Relaxed structures: amorphous Si50La30B20 oxynitride with 11% N

A learned potential made each cell by melting and quenching, and DFT then relaxed it at 0 K.

A cell of the glass, with its volume free (B8La11N7O56Si19), relaxed in r2SCAN+rVV10:
101
Lattice="11.2286 0 0 0 11.2286 0 0 0 11.2286" pbc="T T T"
O 0.388 1.341 0
B 0.203 4.321 0.089
Si 5.01 6.227 0.089
La 3.137 3.884 0.243
N 6.678 6.101 0.357
B 3.174 8.084 0.467
Si 1.879 0.936 0.646
B 7.618 6.899 0.789
O 5.373 3.469 1.048
O 5.967 11.09 1.021
O 8.555 7.659 1.181
O 7.887 2.871 1.335
O 10.924 8.983 1.349
O 4.097 5.777 1.381
O 1.718 10.766 1.407
N 0.63 4.396 1.462
O 2.267 2.051 1.787
La 10.134 2.497 1.846
O 3.288 8.454 1.804
Si 6.492 3.097 2.113
Si 0.483 10.101 2.255
O 8.131 0.325 2.425
Si 6.488 0.267 2.47
O 1.475 6.717 2.6
Si 1.257 5.109 2.79
O 9.21 5.406 2.775
La 10.054 7.494 2.932
N 10.684 11.187 2.966
N 5.93 1.784 3.063
Si 2.377 8.032 3.056
O 2.634 4.215 3.198
O 6.83 4.345 3.212
Si 2.243 2.581 3.314
O 1.214 9.136 3.409
O 6.098 10.264 3.446
Si 9.167 10.986 3.565
Si 8.326 4.629 3.837
O 0.792 2.426 3.919
La 4.904 5.791 3.874
O 8.575 9.425 3.943
O 9.05 3.168 4.113
O 3.344 1.761 4.184
O 0.364 5.159 4.16
O 3.283 7.665 4.317
O 6.365 7.741 4.267
Si 6.944 9.214 4.349
Si 4.972 2.085 4.468
O 8.869 0.652 4.9
O 4.91 3.596 5.014
O 8.115 5.568 5.182
O 5.519 0.994 5.492
Si 9.039 2.174 5.461
Si 0.374 5.326 5.772
O 6.702 9.786 5.875
O 0.302 6.966 5.967
B 9.053 5.852 6.146
La 1.256 1.806 6.198
O 7.733 2.695 6.236
O 4.606 6.105 6.17
O 10.075 4.904 6.271
O 10.303 2.283 6.418
La 4.419 8.305 6.356
O 1.406 4.417 6.58
Si 6.039 11.144 6.552
B 10.588 7.651 6.779
O 1.538 10.621 6.771
N 9.227 7.088 6.889
B 0.666 9.739 7.08
O 4.722 10.559 7.225
O 3.13 2.137 7.443
La 4.174 4.205 7.368
N 11.003 8.846 7.431
O 7.077 0.604 7.565
Si 7.323 2.219 7.76
O 6.049 3.151 8.126
O 3.52 8.622 8.496
Si 8.982 6.764 8.615
La 3.122 0.207 8.694
La 10.464 3.846 8.673
O 0.475 1.733 8.801
O 8.502 2.549 8.813
O 8.187 5.389 8.786
O 6.155 8.382 8.931
O 10.478 6.544 9.225
O 8.488 8.177 9.347
B 7.326 8.898 9.489
Si 4.674 8.718 9.609
O 0.825 10.783 9.708
B 0.474 0.872 9.822
O 6.247 1.391 10.136
O 4.678 5.12 10.095
O 4.793 10.313 10.083
La 0.038 8.548 10.191
O 7.344 10.063 10.202
La 7.008 3.77 10.333
O 1.099 4.397 10.275
Si 6.143 11.139 10.639
O 2.975 1.305 10.78
N 4.448 7.802 10.989
O 10.132 3.866 11.072
O 2.003 8.028 11.054

A cell of the glass, with its volume free (B7La12N7O56Si19), relaxed in r2SCAN+rVV10:
101
Lattice="11.1524 0 0 0 11.1524 0 0 0 11.1524" pbc="T T T"
O 5.916 1.88 0.007
O 10.745 1.327 0.085
O 3.611 2.456 0.196
O 6.066 8.434 0.211
O 7.488 5.126 0.312
N 1.208 7.443 0.359
O 10.425 5.683 0.566
O 7.451 10.867 0.583
La 5.273 6.425 0.657
Si 2.081 8.806 0.736
La 9.886 10.387 0.941
O 2.1 4.407 0.964
Si 6.827 1.111 1.103
O 1.261 10.186 1.063
Si 0.179 6.712 1.439
O 7.954 2.127 1.655
La 9.11 4.12 1.847
O 3.105 8.662 2.049
O 10.536 7.947 2.228
La 6.078 9.387 2.43
O 5.972 0.699 2.453
Si 2.225 4.973 2.462
O 8.366 9.11 2.451
O 3.425 6.126 2.669
O 6.233 6.874 2.664
N 0.809 5.829 2.797
O 10.583 0.25 2.945
O 2.722 1.393 3.171
Si 9.222 7.992 3.218
O 7.176 4.406 3.298
O 8.667 6.452 3.254
Si 3.215 7.642 3.371
O 2.472 3.751 3.468
B 3.187 2.568 3.563
La 1.595 10.694 3.584
Si 7.096 5.99 3.715
O 9.441 2.552 3.908
La 7.007 2.161 3.993
B 0.807 6.636 4.03
O 4.453 8.3 4.115
Si 10.032 1.091 4.241
O 4.446 2.693 4.188
N 1.743 7.713 4.279
O 8.674 0.222 4.724
N 9.535 8.581 4.807
O 10.952 6.318 4.903
O 6.912 9.486 4.913
O 6.743 6.318 5.229
O 0.055 0.969 5.364
Si 8.413 9.837 5.382
B 4.437 3.056 5.544
B 1.888 8.366 5.743
N 2.171 9.853 5.774
Si 10.37 7.49 5.871
O 5.793 3.112 5.972
O 3.375 3.263 6.274
La 5.572 7.997 6.264
O 2.944 7.495 6.364
O 4.498 0.237 6.48
O 0.556 8.177 6.522
O 8.825 9.936 6.931
Si 3.061 10.7 6.933
O 9.544 6.787 7.062
La 1.264 3.002 7.246
B 5.624 0.091 7.29
La 11.011 10.559 7.343
O 7.921 3.316 7.434
Si 6.389 2.8 7.462
O 2.161 0.701 7.645
O 6.39 1.199 7.643
O 1.665 5.348 7.589
Si 2.8 6.448 7.582
O 4.369 5.949 7.745
O 6.022 10.037 7.687
O 10.484 4.154 7.988
O 7.167 7.658 8.054
O 3.497 9.585 8.094
Si 8.575 6.994 8.371
O 5.462 3.552 8.53
Si 9.014 3.885 8.528
O 11.03 1.42 8.629
O 2.335 7.365 8.884
Si 4.908 5.004 8.997
N 8.53 5.409 9.164
Si 2.501 8.957 9.188
O 1.095 9.742 9.228
O 9.421 7.902 9.429
La 0.141 6.162 9.491
O 6.206 5.782 9.624
La 7.252 9.609 9.577
O 9.005 2.764 9.749
O 1.759 3.22 9.722
O 9.204 11.099 9.708
Si 9.926 1.4 9.829
O 4.223 0.604 10.025
La 1.879 0.798 10.241
N 3.831 5.009 10.233
B 7.456 5.383 10.158
O 3.147 9.119 10.674
B 4.617 1.613 10.788
Si 2.844 3.812 10.776

A cell of the glass, with its volume free (B8La11N7O56Si19), relaxed in r2SCAN+rVV10:
101
Lattice="11.1187 0 0 0 11.1187 0 0 0 11.1187" pbc="T T T"
Si 2.255 1.28 0.016
O 10.41 0.34 0.114
O 8.159 6.808 0.131
La 8.58 9.65 0.058
N 1.914 10.759 0.109
Si 10.694 1.949 0.224
Si 6.607 3.422 0.186
O 10.205 5.291 0.214
La 0.82 6.933 0.275
B 4.344 7.713 0.573
O 10.875 8.976 0.581
La 4.671 11.023 0.658
Si 4.469 5.257 0.783
O 7.853 4.189 0.924
Si 0.479 10.437 0.897
Si 8.809 5.524 1.038
N 5.242 6.783 1.036
O 6.129 2.15 1.126
O 3.048 7.949 1.171
O 2.762 1.827 1.476
O 8.216 0.093 1.675
O 10.811 2.541 1.696
O 7.043 9.244 2.176
N 3.927 4.663 2.275
B 6.368 1.661 2.394
O 0.823 5.862 2.405
O 0.324 10.84 2.442
O 8.668 6.148 2.494
O 3.524 10.065 2.618
La 1.783 3.608 2.688
Si 2.997 8.568 2.699
B 7.675 10.377 2.669
O 5.536 0.697 2.807
La 6.65 7.077 3.128
O 7.41 2.188 3.157
O 1.475 8.274 3.208
La 9.918 1.067 3.411
O 6.339 4.27 3.457
B 7.437 3.486 3.575
Si 0.924 6.806 3.708
O 3.992 7.754 3.708
Si 4.669 4.353 3.78
O 7.99 10.73 3.946
O 8.615 3.896 4.156
La 3.56 0.686 4.251
O 3.853 2.997 4.266
O 10.661 6.947 4.503
O 0.448 2.663 4.605
O 2.06 6.172 4.698
O 8.259 8.3 4.703
N 4.774 5.541 5.005
Si 3.614 6.699 4.955
Si 9.342 7.321 5.326
O 10.719 10.735 5.337
Si 8.585 4.478 5.694
O 8.4 6.07 5.745
O 1.833 0.411 5.901
O 9.463 1.837 6.004
Si 10.878 2.8 6.045
La 8.496 10.233 6.122
B 0.671 10.88 6.144
O 3.52 7.737 6.215
O 4.547 0.52 6.329
O 10.146 4.296 6.27
N 7.474 3.678 6.615
N 6.995 0.862 6.741
O 9.908 8.04 6.704
B 5.614 1.193 6.89
Si 8.044 2.141 6.906
O 0.605 2.707 7.414
O 0.503 10.341 7.476
O 5.178 2.286 7.665
Si 3.634 8.11 7.76
La 2.867 1.732 7.859
O 5.039 8.862 8.079
O 2.534 9.243 8.118
B 1.187 9.379 8.146
La 5.699 4.41 8.183
Si 9.987 8.34 8.303
O 8.865 2.145 8.378
O 3.253 4.128 8.511
O 3.558 6.727 8.638
O 9.021 9.54 8.688
O 0.428 8.433 8.814
La 10.444 4.382 8.866
O 7.942 5.042 9.134
O 9.502 6.972 9.054
O 6.793 7.513 9.231
Si 2.757 5.422 9.301
O 1.153 5.675 9.267
Si 5.774 8.771 9.521
B 8.447 2.377 9.64
Si 8.015 6.537 9.66
O 7.165 2.537 9.994
O 3.518 1.343 10.093
O 6.46 10.082 10.136
O 0.998 2.263 10.546
O 9.505 2.667 10.493
O 4.542 8.591 10.618
N 5.378 4.367 10.767
O 3.023 5.528 10.941

A cell of the glass, with its volume free (B7La12N7O56Si19), relaxed in r2SCAN+rVV10:
101
Lattice="11.0843 0 0 0 11.0843 0 0 0 11.0843" pbc="T T T"
O 3.644 7.217 0.047
O 9.923 4.41 0.173
B 9.69 7.32 0.196
O 6.178 1.209 0.259
B 3.863 5.978 0.478
La 4.057 10.338 0.505
O 10.912 7.76 0.697
O 1.715 9.506 0.688
La 5.934 3.69 0.878
O 8.626 7.164 0.992
O 10.327 2.024 1.241
Si 7.087 6.594 1.263
O 10.428 10.334 1.358
La 8.422 0.519 1.504
Si 9.626 3.461 1.501
Si 0.355 9.118 1.491
O 8.065 2.949 1.757
O 4.256 5.626 1.772
O 6.123 7.827 1.772
O 3.015 0.744 1.874
O 1.62 5.164 1.909
O 7.121 5.392 2.341
O 3.533 3.281 2.55
Si 3.036 4.838 2.531
O 9.985 4.403 2.769
Si 3.571 1.706 2.996
O 0.568 8.575 3.003
O 5.386 9.957 3.123
O 5.225 1.516 3.158
Si 6.307 8.526 3.236
N 7.909 8.816 3.495
La 0.337 5.969 3.662
O 0.508 1.218 3.821
O 7.422 0.33 3.886
Si 5.78 0.228 4.015
O 3.005 5.437 4.051
B 10.317 0.98 4.308
La 8.102 4.229 4.284
O 5.54 7.657 4.405
Si 8.351 10.084 4.413
N 9.992 10.588 4.369
O 2.974 1.344 4.461
Si 0.199 9.301 4.467
N 9.505 2.019 4.811
Si 1.567 0.658 4.923
O 1.217 3.814 5.007
N 1.561 10.058 5.105
Si 2.654 4.458 5.339
N 10.64 8.062 5.374
O 5.291 0.271 5.527
O 6.4 5.273 5.479
O 9.758 5.737 5.453
Si 5.922 6.76 5.712
O 3.923 3.641 5.774
B 8.755 1.866 6.021
B 9.997 6.995 6.013
O 7.967 10.03 6.021
O 7.575 2.583 6.116
O 2.141 5.617 6.404
O 1.172 1.104 6.462
O 7.083 7.588 6.551
O 4.574 6.852 6.699
La 5.439 2.439 6.872
La 3.473 10.107 6.897
La 0.128 3.026 6.956
Si 7.102 9.133 7.049
O 9.391 1.314 7.135
Si 3.033 6.682 7.188
La 10.391 10.244 7.231
O 9.674 7.198 7.391
O 2.273 8.065 7.372
O 5.61 9.408 7.516
O 3.784 1.024 7.83
O 8.015 9.451 8.406
N 2.691 3.331 8.609
O 10.028 4.866 8.626
Si 9.204 6.285 8.628
O 3.187 6.094 8.719
O 7.621 5.998 8.8
O 6.611 0.681 9.02
Si 3.403 1.921 9.13
O 0.503 10.045 9.076
La 5.361 7.766 9.429
O 0.015 2.693 9.493
Si 2.657 4.703 9.494
O 3.607 9.304 9.513
O 4.989 2.322 9.628
Si 7.479 10.458 9.633
La 1.619 8.099 9.778
O 7.12 3.899 9.933
Si 10.826 4.204 9.933
B 7.091 5.226 9.905
O 9.76 7.115 9.921
B 5.973 1.403 10.011
O 1.123 5.135 9.973
O 2.787 0.998 10.292
O 8.776 11.03 10.373
O 6.424 9.583 10.507
La 0.495 0.678 10.774
O 3.657 4.793 10.804
N 6.408 6.014 10.91

A cell of the glass, with its volume free (B8La11N7O56Si19), relaxed in r2SCAN+rVV10:
101
Lattice="11.2343 0 0 0 11.2343 0 0 0 11.2343" pbc="T T T"
B 9.7 0.282 0.156
Si 3.806 9.95 0.181
O 6.631 8.03 0.462
O 9.632 10.16 0.552
La 5.897 1.31 0.791
B 4.919 5.841 0.807
O 6.825 3.366 0.905
N 9.515 1.348 1.039
O 0.087 8.251 1.189
B 7.158 4.6 1.321
N 8.514 5.01 1.46
O 6.112 5.554 1.511
O 2.665 3.375 1.577
O 3.85 6.124 1.574
La 1.465 5.586 1.655
O 3.78 10.081 1.774
La 0.755 1.646 1.878
La 8.104 7.403 2.106
O 10.988 3.778 2.218
B 9.097 1.122 2.39
O 7.713 0.848 2.567
Si 9.682 4.625 2.628
Si 0.242 8.967 2.683
O 0.787 10.458 2.698
O 6.152 10.451 2.715
O 10.332 6.134 2.96
Si 4.617 10.004 3.172
O 9.934 1.116 3.428
B 7.102 11.189 3.406
O 1.06 7.724 3.472
N 10.039 8.728 3.639
La 4.633 5.414 3.803
O 4.777 8.488 3.785
O 7.348 6.291 3.892
O 8.981 4.145 4.035
O 2.226 5.288 4.004
O 6.265 3.915 4.148
Si 10.789 7.24 4.136
O 4.083 11.122 4.144
O 1.083 1.562 4.533
Si 7.548 4.803 4.552
O 7.407 11.056 4.707
La 10.747 10.835 5
B 0.666 2.645 5.069
Si 2.045 4.571 5.447
Si 4.865 8.279 5.443
O 3.291 3.516 5.521
O 10.655 6.647 5.582
N 0.505 3.789 5.679
O 5.265 6.768 5.779
La 3.359 1.191 5.854
O 3.371 8.533 5.945
O 5.842 9.412 6.048
O 1.678 10.529 6.134
Si 6.612 10.843 6.148
O 7.719 4.944 6.163
O 5.693 0.862 6.53
O 2.127 5.648 6.655
O 9.787 0.575 6.86
Si 2.293 9.258 6.889
La 9.901 5.027 6.984
O 7.768 10.573 7.228
O 1.223 8.091 7.259
B 9.099 10.814 7.45
Si 1.678 6.64 7.824
La 6.461 5.977 7.871
O 8.513 7.225 8.079
O 3.488 1.09 8.265
N 9.836 9.836 8.268
O 4.545 4.532 8.428
N 3.051 9.611 8.416
O 1.073 0.251 8.629
La 5.624 2.38 8.6
O 0.373 6.073 8.585
O 7.356 4.049 8.814
N 3.022 6.746 8.894
Si 8.892 8.515 8.954
Si 2.645 11.202 9.036
Si 10.991 10.748 9.178
O 10.302 4.341 9.278
O 5.304 8.14 9.259
Si 3.641 8.261 9.309
Si 3.742 5.307 9.581
O 7.579 9.293 9.564
B 11.147 5.326 9.732
O 10.108 0.584 10.084
O 6.991 1.483 10.165
O 0.429 9.672 10.229
O 9.661 7.957 10.33
O 2.631 4.438 10.375
Si 6.285 8.871 10.401
La 8.724 3.143 10.511
O 4.912 5.753 10.666
O 2.953 11.087 10.663
O 4.257 2.416 10.794
O 3.338 8.5 10.912
O 5.371 10.185 10.897
O 1.494 2.065 10.982
O 0.216 5.651 10.976
Si 2.785 2.993 11.21
Si 10.59 8.958 11.182

A cell of the glass, with its volume free (B8La11N7O56Si19), relaxed in r2SCAN+rVV10:
101
Lattice="11.1285 0 0 0 11.1285 0 0 0 11.1285" pbc="T T T"
N 6.654 7.397 0.043
Si 0.666 10.434 0.033
O 7.214 0.984 0.327
N 2.338 10.99 0.341
O 8.887 2.984 0.82
N 3.285 2.758 1.018
O 6.056 3.142 0.958
Si 0.517 6.403 1.016
O 8.567 9.105 1.034
Si 7.488 2.343 1.196
O 0.441 4.718 1.171
B 5.888 7.452 1.234
O 0.091 9.493 1.279
Si 2.942 1.026 1.42
O 10.234 7.043 1.549
O 4.584 0.849 1.742
O 5.296 8.593 1.713
Si 4.831 2.486 1.79
Si 9.909 8.607 1.796
O 1.789 6.829 1.881
O 5.75 6.286 2.042
La 3.343 5.252 2.274
O 2.157 0.974 2.815
O 7.51 2.054 2.802
La 9.87 3.018 2.949
O 10.004 0.902 3.206
O 4.718 3.025 3.303
Si 4.994 8.836 3.347
O 9.794 8.934 3.371
Si 6.175 6.368 3.679
O 5.382 10.334 3.743
La 0.582 10.614 3.675
O 3.612 8.17 3.849
O 6.211 7.953 4.032
La 7.741 0.014 4.144
N 7.574 5.676 4.233
O 2.059 4.708 4.291
O 4.861 5.591 4.287
La 4.115 0.906 4.755
B 9.858 8.769 4.909
B 1.529 3.703 5.004
O 8.786 3.237 5.13
La 6.444 3.529 5.062
O 2.367 10.484 5.231
O 6.351 1.288 5.255
O 0.107 8.322 5.274
O 9.725 10.183 5.333
O 2.229 2.511 5.402
O 8.783 8.005 5.381
N 0.204 3.5 5.544
Si 8.335 6.464 5.502
La 3.092 6.583 5.525
O 0.198 0.708 5.787
O 9.699 5.655 5.925
Si 9.808 4.022 6.116
B 2.982 9.811 6.213
Si 0.869 2.074 6.338
B 10.4 10.874 6.459
O 4.223 10.159 6.619
Si 0.618 8.547 6.836
O 2.31 8.691 6.796
O 7.446 6.421 6.946
O 4.907 7.136 6.86
O 9.479 0.563 7.236
O 4.171 2.157 7.19
N 5.555 4.415 7.24
O 7.418 10.414 7.208
O 11.084 9.927 7.314
Si 5.932 6.007 7.5
O 2.945 4.979 7.611
B 8.269 0.154 7.735
O 9.562 3.794 7.676
Si 4.087 3.818 7.812
O 0.551 7.23 7.757
O 0.951 2.111 7.902
La 5.7 9.109 8.009
Si 4.112 1.488 8.71
O 3.003 0.329 8.889
La 9.641 6.089 8.867
O 8.028 0.836 8.968
O 5.802 6.597 9.063
O 5.461 0.729 9.291
La 10.246 2.129 9.297
La 2.48 6.926 9.295
N 3.868 3.037 9.381
O 8.726 8.134 9.609
O 3.805 9.032 9.64
O 7.692 5.456 9.937
O 1.274 9.513 9.898
Si 2.78 10.237 9.949
Si 6.873 0.389 10.029
B 6.754 6.351 10.112
O 10.405 4.345 10.221
O 6.88 9.903 10.197
O 1.328 3.328 10.52
O 0.617 6.669 10.551
Si 2.956 3.589 10.685
O 10.768 0.432 10.797
Si 7.788 8.63 10.787
O 3.195 5.185 10.912
B 0.332 4.168 11
